Relaxed surfaces of Bi3Te (Pmm2)

Miller indices refer to the conventional cell with roughly a = 4.5 Å, b = 6.6 Å, c = 4.7 Å. A slab's termination, or an adsorbate's site, needn't be the most stable one. Unless it was free, the lattice is the bulk crystal's, which may come from another functional.

A (021) slab (9 Bi and 3 Te atoms), relaxed in RPBE with the first 6 atoms held:
12
Lattice="4.5623 0 0 0 11.6641 0 0 0 22.5444" pbc="T T F"
Bi 0 9.703 9.87
Bi 0 3.991 9.952
Te 2.281 0.025 11.235
Bi 2.281 5.758 11.167
Bi 0 2 12.592
Bi 0 7.952 12.675
Bi 0 11.369 7.26
Bi 2.281 1.384 8.586
Te 2.281 7.855 8.812
Te 2.281 3.714 13.868
Bi 2.281 8.33 15.009
Bi 0 6.079 15.051

A (021) slab (9 Bi and 3 Te atoms), relaxed in RPBE with the first 7 atoms held:
12
Lattice="4.5623 0 0 0 11.6641 0 0 0 22.5444" pbc="T T F"
Bi 0 11.369 6.01
Bi 2.281 1.384 7.336
Te 2.281 7.855 7.562
Bi 0 9.703 8.62
Bi 0 3.991 8.702
Bi 2.281 5.758 9.917
Te 2.281 0.025 9.985
Bi 0 2.242 11.237
Bi 0 7.869 11.832
Te 2.281 3.762 12.662
Bi 0 5.948 14.119
Bi 2.281 8.21 14.141

A (021) slab (9 Bi and 3 Te atoms), relaxed in RPBE with the first 7 atoms held:
12
Lattice="4.5623 0 0 0 11.6641 0 0 0 22.5444" pbc="T T F"
Bi 0 6.079 6.243
Bi 2.281 8.33 6.285
Te 2.281 3.714 7.426
Bi 0 7.952 8.62
Bi 0 2 8.702
Te 2.281 0.025 10.06
Bi 2.281 5.758 10.128
Bi 0 3.832 11.242
Bi 0 9.54 11.757
Bi 2.281 1.342 12.715
Te 2.281 7.691 12.665
Bi 0 11.412 14.18

A (021) slab with N added as an adsorbate (18 Bi, 1 N and 6 Te atoms), relaxed in RPBE with the first 14 atoms held:
25
Lattice="9.1246 0 0 0 11.6641 0 0 0 22.5444" pbc="T T F"
Bi 0 6.079 6.243
Bi 4.562 6.079 6.243
Bi 2.281 8.33 6.285
Bi 6.843 8.33 6.285
Te 2.281 3.714 7.426
Te 6.843 3.714 7.426
Bi 0 7.952 8.62
Bi 4.562 7.952 8.62
Bi 0 2 8.702
Bi 4.562 2 8.702
Te 2.281 0.025 10.06
Te 6.843 0.025 10.06
Bi 2.281 5.758 10.128
Bi 6.843 5.758 10.128
Bi 4.625 3.906 11.213
Bi 9.073 3.738 11.294
Bi 8.987 9.432 11.764
Bi 4.364 9.597 11.772
Bi 2.35 1.692 12.534
Te 2.207 7.638 12.661
Te 6.703 7.681 12.678
Bi 6.927 1.243 12.752
N 1.774 0.343 14.157
Bi 3.998 11.413 14.286
Bi 8.927 11.067 14.381

A (011) slab (6 Bi and 2 Te atoms), relaxed in RPBE with the first 4 atoms held:
8
Lattice="4.5623 0 0 0 8.1699 0 0 0 20.2848" pbc="T T F"
Bi 2.281 6.625 9.077
Bi 0 2.607 9.168
Te 2.281 4.024 11.117
Bi 0 0.021 11.229
Bi 0 5.264 7.414
Te 2.281 1.239 7.548
Bi 0 5.566 12.709
Bi 2.281 8.064 13.394

A (021) slab with H added as an adsorbate (18 Bi, 1 H and 6 Te atoms), relaxed in RPBE with the first 14 atoms held:
25
Lattice="9.1246 0 0 0 11.6641 0 0 0 22.5444" pbc="T T F"
Bi 0 6.079 6.243
Bi 4.562 6.079 6.243
Bi 2.281 8.33 6.285
Bi 6.843 8.33 6.285
Te 2.281 3.714 7.426
Te 6.843 3.714 7.426
Bi 0 7.952 8.62
Bi 4.562 7.952 8.62
Bi 0 2 8.702
Bi 4.562 2 8.702
Te 2.281 0.025 10.06
Te 6.843 0.025 10.06
Bi 2.281 5.758 10.128
Bi 6.843 5.758 10.128
Bi 4.57 3.863 11.216
Bi 9.117 3.863 11.216
Bi 0.116 9.721 11.691
Bi 4.446 9.721 11.691
Te 6.843 7.83 12.526
Te 2.281 7.748 12.621
Bi 6.843 1.309 12.754
Bi 2.281 1.568 13.511
Bi 4.635 11.353 14.288
Bi 9.052 11.353 14.288
H 2.281 2.232 15.251

A (021) slab with H added as an adsorbate (18 Bi, 1 H and 6 Te atoms), relaxed in RPBE with the first 14 atoms held:
25
Lattice="9.1246 0 0 0 11.6641 0 0 0 22.5444" pbc="T T F"
Bi 0 11.369 6.01
Bi 4.562 11.369 6.01
Bi 2.281 1.384 7.336
Bi 6.843 1.384 7.336
Te 2.281 7.855 7.562
Te 6.843 7.855 7.562
Bi 0 9.703 8.62
Bi 4.562 9.703 8.62
Bi 0 3.991 8.702
Bi 4.562 3.991 8.702
Bi 2.281 5.758 9.917
Bi 6.843 5.758 9.917
Te 2.281 0.025 9.985
Te 6.843 0.025 9.985
Bi 0 2.26 11.251
Bi 4.562 2.264 11.261
Bi 4.562 7.968 11.792
Bi 0 7.999 12.246
Te 2.294 3.788 12.645
Te 6.831 3.788 12.645
Bi 4.562 5.997 14.064
Bi 2.579 8.499 14.109
Bi 6.546 8.499 14.109
Bi 0 6.275 14.708
H 0 7.734 15.858

A (021) slab (18 Bi and 6 Te atoms), relaxed in RPBE with the first 14 atoms held:
24
Lattice="9.1246 0 0 0 11.6641 0 0 0 22.5444" pbc="T T F"
Bi 0 11.369 6.01
Bi 4.562 11.369 6.01
Bi 2.281 1.384 7.336
Bi 6.843 1.384 7.336
Te 2.281 7.855 7.562
Te 6.843 7.855 7.562
Bi 0 9.703 8.62
Bi 4.562 9.703 8.62
Bi 0 3.991 8.702
Bi 4.562 3.991 8.702
Bi 2.281 5.758 9.917
Bi 6.843 5.758 9.917
Te 2.281 0.025 9.985
Te 6.843 0.025 9.985
Bi 0 2.244 11.231
Bi 4.562 2.238 11.232
Bi 0 7.831 11.841
Bi 4.562 7.881 11.835
Te 2.293 3.761 12.655
Te 6.831 3.761 12.655
Bi 4.562 5.96 14.106
Bi 2.264 8.217 14.139
Bi 6.86 8.217 14.139
Bi 0 5.959 14.156

A (021) slab with OH added as an adsorbate (18 Bi, 1 H, 1 O and 6 Te atoms), relaxed in RPBE with the first 14 atoms held:
26
Lattice="9.1246 0 0 0 11.6641 0 0 0 22.5444" pbc="T T F"
Bi 0 11.369 6.01
Bi 4.562 11.369 6.01
Bi 2.281 1.384 7.336
Bi 6.843 1.384 7.336
Te 2.281 7.855 7.562
Te 6.843 7.855 7.562
Bi 0 9.703 8.62
Bi 4.562 9.703 8.62
Bi 0 3.991 8.702
Bi 4.562 3.991 8.702
Bi 2.281 5.758 9.917
Bi 6.843 5.758 9.917
Te 2.281 0.025 9.985
Te 6.843 0.025 9.985
Bi 4.562 2.137 11.138
Bi 0 2.266 11.269
Bi 4.562 8.293 11.924
Bi 0 7.661 12.575
Te 2.33 3.75 12.655
Te 6.794 3.75 12.655
Bi 4.562 6.172 14.086
Bi 2.57 8.562 14.232
Bi 6.554 8.562 14.232
Bi 0 5.274 14.383
O 0 6.56 16.154
H 0 6.004 16.953

A (021) slab with OH added as an adsorbate (18 Bi, 1 H, 1 O and 6 Te atoms), relaxed in RPBE with the first 14 atoms held:
26
Lattice="9.1246 0 0 0 11.6641 0 0 0 22.5444" pbc="T T F"
Bi 0 6.079 6.243
Bi 4.562 6.079 6.243
Bi 2.281 8.33 6.285
Bi 6.843 8.33 6.285
Te 2.281 3.714 7.426
Te 6.843 3.714 7.426
Bi 0 7.952 8.62
Bi 4.562 7.952 8.62
Bi 0 2 8.702
Bi 4.562 2 8.702
Te 2.281 0.025 10.06
Te 6.843 0.025 10.06
Bi 2.281 5.758 10.128
Bi 6.843 5.758 10.128
Bi 4.565 3.862 11.214
Bi 9.122 3.864 11.214
Bi 0.089 9.687 11.716
Bi 4.472 9.68 11.713
Te 6.843 7.79 12.549
Te 2.279 7.74 12.635
Bi 6.844 1.311 12.75
Bi 2.31 1.565 13.28
Bi 4.614 11.378 14.25
Bi 9.085 11.392 14.248
O 2.461 2.563 15.226
H 2.07 3.451 15.158

A (021) slab (18 Bi and 6 Te atoms), relaxed in RPBE with the first 14 atoms held:
24
Lattice="9.1246 0 0 0 11.6641 0 0 0 22.5444" pbc="T T F"
Bi 0 6.079 6.243
Bi 4.562 6.079 6.243
Bi 2.281 8.33 6.285
Bi 6.843 8.33 6.285
Te 2.281 3.714 7.426
Te 6.843 3.714 7.426
Bi 0 7.952 8.62
Bi 4.562 7.952 8.62
Bi 0 2 8.702
Bi 4.562 2 8.702
Te 2.281 0.025 10.06
Te 6.843 0.025 10.06
Bi 2.281 5.758 10.128
Bi 6.843 5.758 10.128
Bi 4.566 3.841 11.235
Bi 9.12 3.842 11.235
Bi -0.001 9.516 11.766
Bi 4.568 9.515 11.766
Bi 2.286 1.312 12.736
Bi 6.847 1.298 12.739
Te 2.282 7.677 12.671
Te 6.845 7.676 12.677
Bi 0.013 11.374 14.192
Bi 4.557 11.373 14.192

A (021) slab with C added as an adsorbate (18 Bi, 1 C and 6 Te atoms), relaxed in RPBE with the first 14 atoms held:
25
Lattice="9.1246 0 0 0 11.6641 0 0 0 22.5444" pbc="T T F"
Bi 0 6.079 6.243
Bi 4.562 6.079 6.243
Bi 2.281 8.33 6.285
Bi 6.843 8.33 6.285
Te 2.281 3.714 7.426
Te 6.843 3.714 7.426
Bi 0 7.952 8.62
Bi 4.562 7.952 8.62
Bi 0 2 8.702
Bi 4.562 2 8.702
Te 2.281 0.025 10.06
Te 6.843 0.025 10.06
Bi 2.281 5.758 10.128
Bi 6.843 5.758 10.128
Bi 9.023 3.832 11.234
Bi 4.546 3.895 11.207
Bi 0.018 9.321 11.832
Bi 4.363 9.688 11.849
Te 2.329 7.522 12.641
Bi 2.159 1.634 12.684
Te 6.745 7.661 12.668
Bi 7.343 1.575 12.755
C 0.197 0.986 13.529
Bi 3.596 11.152 14.48
Bi 0.481 10.698 14.595

A (021) slab with C added as an adsorbate (18 Bi, 1 C and 6 Te atoms), relaxed in RPBE with the first 14 atoms held:
25
Lattice="9.1246 0 0 0 11.6641 0 0 0 22.5444" pbc="T T F"
Bi 0 6.079 6.243
Bi 4.562 6.079 6.243
Bi 2.281 8.33 6.285
Bi 6.843 8.33 6.285
Te 2.281 3.714 7.426
Te 6.843 3.714 7.426
Bi 0 7.952 8.62
Bi 4.562 7.952 8.62
Bi 0 2 8.702
Bi 4.562 2 8.702
Te 2.281 0.025 10.06
Te 6.843 0.025 10.06
Bi 2.281 5.758 10.128
Bi 6.843 5.758 10.128
Bi 9.067 3.904 11.218
Bi 4.686 3.708 11.324
Bi 4.722 9.447 11.734
Bi 0.277 9.596 11.745
Bi 6.73 1.448 12.614
Bi 2.194 1.738 12.61
Te 7.014 7.689 12.631
Te 2.395 7.63 12.656
C 2.876 0.359 14.205
Bi 4.891 11.134 14.348
Bi 0.74 11.36 14.405

A (021) slab (18 Bi and 6 Te atoms), relaxed in RPBE with the first 14 atoms held:
24
Lattice="9.1246 0 0 0 11.6641 0 0 0 22.5444" pbc="T T F"
Bi 0 6.079 6.243
Bi 4.562 6.079 6.243
Bi 2.281 8.33 6.285
Bi 6.843 8.33 6.285
Te 2.281 3.714 7.426
Te 6.843 3.714 7.426
Bi 0 7.952 8.62
Bi 4.562 7.952 8.62
Bi 0 2 8.702
Bi 4.562 2 8.702
Te 2.281 0.025 10.06
Te 6.843 0.025 10.06
Bi 2.281 5.758 10.128
Bi 6.843 5.758 10.128
Bi 4.683 3.729 11.291
Bi 9.004 3.73 11.291
Bi 4.445 9.545 11.88
Bi 0.063 9.551 11.888
Bi 6.839 1.635 12.477
Bi 2.266 1.47 12.64
Te 2.262 7.593 12.633
Te 6.822 7.727 12.704
Bi 0.688 11.19 14.451
Bi 3.806 11.158 14.453

A (120) slab (36 Bi and 12 Te atoms), relaxed in r2SCAN+rVV10 with the first 20 atoms held:
48
Lattice="9.3424 0 0 0 11.0312 0 0 0 30.1644" pbc="T T F"
Bi 4.558 1.889 12.465
Bi 9.23 1.889 12.465
Bi 0.011 7.405 12.465
Bi 4.682 7.405 12.465
Te 2.22 0.076 13.774
Te 6.891 0.076 13.774
Bi 2.164 5.591 13.774
Bi 6.835 5.591 13.774
Bi 0.011 3.778 15.082
Bi 4.682 3.778 15.082
Bi 4.558 9.294 15.082
Bi 9.23 9.294 15.082
Bi 2.164 1.965 16.391
Bi 6.835 1.965 16.391
Te 2.22 7.48 16.391
Te 6.891 7.48 16.391
Bi 0.011 0.152 17.7
Bi 4.682 0.152 17.7
Bi 4.558 5.667 17.7
Bi 9.23 5.667 17.7
Bi 1.711 0.628 7.043
Bi 6.382 0.628 7.043
Bi 4.036 9.64 7.077
Bi 8.708 9.64 7.077
Te 2.167 7.204 8.714
Te 6.839 7.204 8.714
Bi 0.152 0.051 9.625
Bi 4.823 0.051 9.625
Bi 4.482 5.623 9.916
Bi 9.154 5.623 9.916
Bi 2.126 9.21 11.025
Bi 6.797 9.21 11.025
Te 2.228 3.641 11.28
Te 6.899 3.641 11.28
Te 2.305 3.85 18.986
Te 6.976 3.85 18.986
Bi 2.164 9.268 19.23
Bi 6.836 9.268 19.23
Bi 4.592 7.44 20.273
Bi 9.263 7.44 20.273
Bi 4.515 1.864 20.516
Bi 9.187 1.864 20.516
Te 2.28 0.153 21.572
Te 6.952 0.153 21.572
Bi 2.106 5.294 21.744
Bi 6.777 5.294 21.744
Bi 4.489 3.69 22.952
Bi 9.16 3.69 22.952

A (101) slab (15 Bi and 5 Te atoms), relaxed in r2SCAN+rVV10 with the first 4 atoms held:
20
Lattice="6.4558 0 0 0 6.467 0 0 0 27.5083" pbc="T T F"
Te 3.228 3.036 13.73
Bi 0 3.077 13.691
Bi 3.228 6.268 13.732
Bi 0 6.178 13.817
Bi 0 3.283 7.265
Bi 3.228 0 7.419
Te 3.228 3.198 7.388
Bi 0 6.353 7.363
Bi 0 3.158 10.39
Bi 0 0.021 10.469
Bi 3.228 3.183 10.456
Te 3.228 6.425 10.474
Bi 0 2.85 16.997
Bi 3.228 2.88 16.999
Te 3.228 6.133 16.995
Bi 0 6.225 17.099
Te 3.228 2.661 20.062
Bi 0 2.926 20.109
Bi 3.228 6.103 20.087
Bi 0 5.957 20.226

A (031) slab (21 Bi and 7 Te atoms), relaxed in r2SCAN+rVV10 with the first 12 atoms held:
28
Lattice="4.4724 0 0 0 15.4291 0 0 0 27.1653" pbc="T T F"
Te 2.236 7.61 11.139
Bi 0 0.01 11.192
Bi 2.236 1.965 12.093
Bi 0 9.733 12.117
Bi 0 4.253 13.146
Te 2.236 11.852 13.094
Bi 2.236 6.208 14.047
Bi 0 13.976 14.072
Te 2.236 0.666 15.048
Bi 0 8.495 15.101
Bi 0 2.79 16.026
Bi 2.236 10.451 16.002
Bi 0 6.671 7.323
Te 2.236 14.633 7.476
Bi 0 1.098 8.245
Bi 2.236 8.516 8.187
Te 2.236 3.418 9.278
Bi 0 11.076 9.278
Bi 0 5.436 10.142
Bi 2.236 13.029 10.059
Bi 0 12.566 16.929
Te 2.236 4.983 16.976
Bi 0 7.33 17.99
Bi 2.236 14.533 18.602
Te 2.236 9.225 18.838
Bi 0 1.848 19.06
Bi 2.236 3.803 19.714
Bi 0 12.942 19.938

A (321) slab (24 Bi and 8 Te atoms), relaxed in r2SCAN+rVV10 with the first 12 atoms held:
32
Lattice="9.1378 0 0 -0.2148 11.3539 0 0 0 24.9106" pbc="T T F"
Bi -0.012 1.78 11.13
Bi 4.527 1.828 11.146
Te 8.99 7.503 11.146
Bi 4.356 7.606 11.181
Bi 2.139 5.627 12.446
Bi 6.738 5.579 12.43
Te 6.602 11.302 12.446
Bi 2.183 0.05 12.481
Te 4.429 3.746 13.746
Bi 4.35 9.377 13.73
Bi 8.889 9.425 13.746
Bi 8.933 3.849 13.781
Bi 8.539 2.742 6.572
Bi 2.136 1.681 7.376
Bi 8.831 0.337 8.389
Bi -0.061 5.131 8.423
Bi 5.204 6.519 8.452
Te 4.514 11.225 8.74
Bi 6.601 4.053 9.608
Bi 6.591 9.014 9.68
Te 2.217 3.623 9.794
Bi 2.287 9.579 9.971
Te 2.129 7.573 14.854
Bi 6.612 7.665 14.957
Bi 6.676 1.592 15.154
Bi 2.21 1.708 15.425
Bi 4.235 11.141 16.317
Te 8.796 11.352 16.258
Bi 4.348 5.367 16.35
Bi 8.909 5.387 16.43
Te 6.599 3.755 17.498
Bi 2.089 3.755 17.692

A (212) slab (21 Bi and 7 Te atoms), relaxed in r2SCAN+rVV10 with the first 10 atoms held:
28
Lattice="6.467 0 0 3.093 13.3096 0 0 0 25.3059" pbc="T T F"
Bi 3.293 2.366 11.064
Te 6.524 2.367 11.063
Bi 6.484 5.507 11.808
Bi 3.382 5.477 11.931
Bi 3.293 8.629 12.631
Te 6.524 8.629 12.629
Bi 6.484 11.77 13.375
Bi 3.382 11.74 13.498
Te 3.431 1.583 14.196
Bi 6.667 1.582 14.198
Bi 8.665 13.222 7.476
Bi 6.172 2.84 7.907
Te 3.326 3.279 8.118
Bi 6.612 6.311 8.865
Bi 3.255 6.194 8.966
Bi 6.61 9.319 9.562
Te 3.611 9.503 9.604
Bi 6.843 12.728 9.903
Bi 3.461 12.54 10.131
Bi 6.297 4.551 15.221
Bi 2.969 4.769 15.266
Te 3.093 7.779 15.663
Bi 6.422 7.972 15.673
Bi 6.525 10.981 16.306
Bi 3.188 11.077 16.469
Te 6.612 0.7 17.201
Bi 3.785 1.222 17.341
Bi 4.557 4.106 17.746

A (113) slab (24 Bi and 8 Te atoms), relaxed in r2SCAN+rVV10 with the first 14 atoms held:
32
Lattice="7.8537 0 0 0.2129 11.9776 0 0 0 26.5951" pbc="T T F"
Bi 0.213 11.973 10.931
Bi 2.653 1.737 11.534
Te 6.687 7.726 11.531
Bi 1.486 9.441 12.196
Bi 5.307 3.381 12.365
Bi 0.106 5.122 12.967
Te 4.14 11.112 12.965
Bi 6.58 0.849 13.63
Bi 2.76 6.766 13.798
Te 1.38 2.519 14.399
Bi 5.413 8.507 14.401
Bi 4.033 4.234 15.064
Bi 0.213 10.152 15.232
Bi 2.866 11.892 15.835
Te 6.498 9.318 7.441
Bi 5.117 5.21 8.051
Bi 7.577 6.907 8.624
Te 3.979 0.955 8.823
Bi 6.292 2.774 9.433
Bi 2.62 8.728 9.451
Bi 5.279 10.333 9.904
Te 1.447 4.314 10.313
Bi 3.883 6.226 10.61
Te 6.575 5.971 15.806
Bi 1.468 7.67 16.443
Bi 5.227 1.414 16.846
Te 4.047 9.026 17.345
Bi 0.928 1.615 17.801
Bi 2.799 4.78 17.917
Bi 7.125 11.122 17.964
Bi 5.152 6.569 18.463
Bi 3.58 2.141 19.272

A (122) slab (42 Bi and 14 Te atoms), relaxed in r2SCAN+rVV10 with the first 20 atoms held:
56
Lattice="10.0911 0 0 -4.3246 15.3391 0 0 0 26.6586" pbc="T T F"
Bi 0.981 1.594 11.543
Bi -1.182 9.264 11.543
Te 4.919 5.456 11.585
Te 2.757 13.126 11.585
Bi 1.854 6.016 12.458
Bi -0.308 13.686 12.458
Bi 7.924 2.241 12.55
Bi 5.761 9.91 12.55
Bi 4.945 2.712 13.285
Te -1.208 6.574 13.327
Bi 2.783 10.382 13.285
Te -3.37 14.243 13.327
Bi 5.819 7.134 14.201
Bi 3.656 14.803 14.201
Bi 1.797 3.358 14.293
Bi -0.365 11.028 14.293
Bi 8.909 3.83 15.028
Bi 6.747 11.499 15.028
Te 4.919 0.022 15.07
Te 2.757 7.692 15.07
Bi 2.309 2.08 6.951
Bi 3.987 6.558 7.336
Bi 1.95 14.386 7.325
Bi -0.95 14.825 8.026
Te 6.97 3.362 8.168
Bi 1.161 6.931 8.183
Te 4.801 11.001 8.278
Bi 3.988 3.834 8.761
Bi 0.142 0.243 8.948
Bi 1.965 11.758 8.909
Bi -2.185 7.834 9.006
Bi 7.251 0.769 9.651
Bi 4.964 8.287 9.722
Te 0.9 4.461 9.938
Te -1.305 11.956 10.066
Bi 7.899 5.139 10.487
Bi 5.856 12.732 10.565
Bi 1.734 8.675 10.715
Bi 3.921 0.975 10.776
Bi -0.338 8.307 15.902
Bi 3.602 11.992 16.046
Bi 5.7 4.347 16.077
Bi 2.021 0.502 16.154
Te 8.871 1.1 16.796
Te 6.743 8.661 16.783
Bi 0.628 12.44 16.817
Bi 2.739 4.702 16.857
Bi 3.515 9.315 17.569
Bi -2.659 13.169 17.708
Bi 5.925 1.839 17.833
Bi -0.64 5.327 17.903
Bi 6.63 6.103 18.399
Te 0.666 9.805 18.364
Bi 4.611 13.73 18.366
Te 2.837 2.165 18.511
Bi 8.565 2.803 19.283

A (010) slab (6 Bi and 2 Te atoms), relaxed in r2SCAN+rVV10 with the first 4 atoms held:
8
Lattice="4.4724 0 0 0 4.6712 0 0 0 24.1437" pbc="T T F"
Bi 0 0.011 10.458
Bi 2.236 2.164 10.458
Te 2.236 2.22 13.686
Bi 0 4.558 13.686
Te 2.236 2.387 7.326
Bi 0 4.632 7.339
Bi 2.236 2.041 16.811
Bi 0 4.616 16.802

A (011) slab (24 Bi and 8 Te atoms), relaxed in r2SCAN+rVV10 with the first 12 atoms held:
32
Lattice="7.9685 0 0 0 8.9449 0 0 0 29.5977" pbc="T T F"
Bi 5.287 0 12.909
Bi 1.268 2.236 12.861
Bi 5.287 4.472 12.909
Bi 1.268 6.709 12.861
Te 6.655 2.236 14.799
Te 6.655 6.709 14.799
Bi 2.745 0 14.901
Bi 2.745 4.472 14.901
Bi 4.007 2.236 16.645
Bi 4.007 6.709 16.645
Bi 0.057 0 16.693
Bi 0.057 4.472 16.693
Bi 5.127 0.023 7.341
Bi 5.127 4.449 7.341
Te 1.266 2.236 7.574
Bi 6.366 6.709 8.941
Bi 6.471 2.236 8.997
Bi 2.589 4.481 9.042
Bi 2.589 8.936 9.042
Te 3.841 2.236 11.038
Bi 7.94 4.485 11.233
Te 4.119 6.709 11.152
Bi 7.94 8.933 11.233
Te 1.189 2.236 18.59
Te 1.379 6.709 18.647
Bi 5.438 0.006 18.857
Bi 5.438 4.467 18.857
Bi 6.728 2.236 20.477
Bi 2.808 4.489 20.488
Bi 2.808 8.929 20.488
Bi 6.633 6.709 20.604
Te 3.948 6.709 22.141

A (012) slab (21 Bi and 7 Te atoms), relaxed in r2SCAN+rVV10 with the first 12 atoms held:
28
Lattice="4.4724 0 0 0 13.7306 0 0 0 29.6621" pbc="T T F"
Bi 0 1.593 11.623
Te 2.236 5.38 12.602
Bi 0 12.246 12.604
Bi 2.236 2.325 13.647
Bi 0 9.253 13.819
Bi 0 6.175 14.8
Te 2.236 13.04 14.798
Bi 2.236 9.985 15.843
Bi 0 3.182 16.015
Bi 0 0.105 16.997
Te 2.236 6.969 16.994
Bi 2.236 3.914 18.039
Bi 0 0.104 7.156
Bi 0 11.03 8.157
Te 2.236 3.837 8.338
Bi 2.236 0.87 9.113
Bi 0 7.644 9.171
Bi 0 4.675 10.196
Te 2.236 11.462 10.428
Bi 2.236 8.315 11.157
Bi 0 10.877 18.341
Te 2.236 0.949 19.013
Bi 0 7.762 19.367
Bi 2.236 11.5 20.34
Bi 0 4.55 20.653
Te 2.236 8.553 21.227
Bi 0 1.606 21.39
Bi 2.236 3.496 22.681

A (111) slab (30 Bi and 10 Te atoms), relaxed in r2SCAN+rVV10 with the first 18 atoms held:
40
Lattice="7.8537 0 0 2.7598 11.8888 0 0 0 28.9063" pbc="T T F"
Bi 4.033 5.381 11.529
Bi 9.34 11.325 11.529
Bi 5.307 2.265 11.642
Bi 2.76 8.209 11.642
Te 1.38 0.529 13.008
Bi 7.96 3.499 13.009
Te 6.687 6.473 13.008
Bi 5.413 9.444 13.009
Bi 4.033 1.71 14.418
Bi 9.34 7.655 14.418
Bi 2.76 4.539 14.531
Bi 8.067 10.483 14.531
Te 6.687 2.803 15.897
Bi 5.413 5.773 15.898
Te 4.14 8.747 15.897
Bi 2.866 11.717 15.898
Bi 1.486 3.984 17.306
Bi 6.793 9.928 17.306
Te 9.233 7.664 7.404
Bi 7.922 10.606 7.449
Te 4.096 1.679 7.482
Bi 5.289 5.763 8.702
Bi 3.815 8.807 8.691
Bi 10.557 11.668 8.677
Bi 6.453 2.962 8.768
Bi 7.849 6.961 9.921
Bi 2.696 1.19 10.06
Te 6.72 10.017 10.11
Te 1.503 4.082 10.246
Bi 8.072 6.769 17.367
Bi 2.902 0.918 17.492
Te 4.262 5.084 18.648
Te 9.406 10.947 18.598
Bi 2.967 8.314 18.796
Bi 5.256 2.312 19.194
Bi 6.644 6.372 20.037
Bi 5.558 9.175 20.117
Bi 1.498 0.5 20.23
Bi 8.534 3.364 20.307
Bi 3.388 2.46 21.568
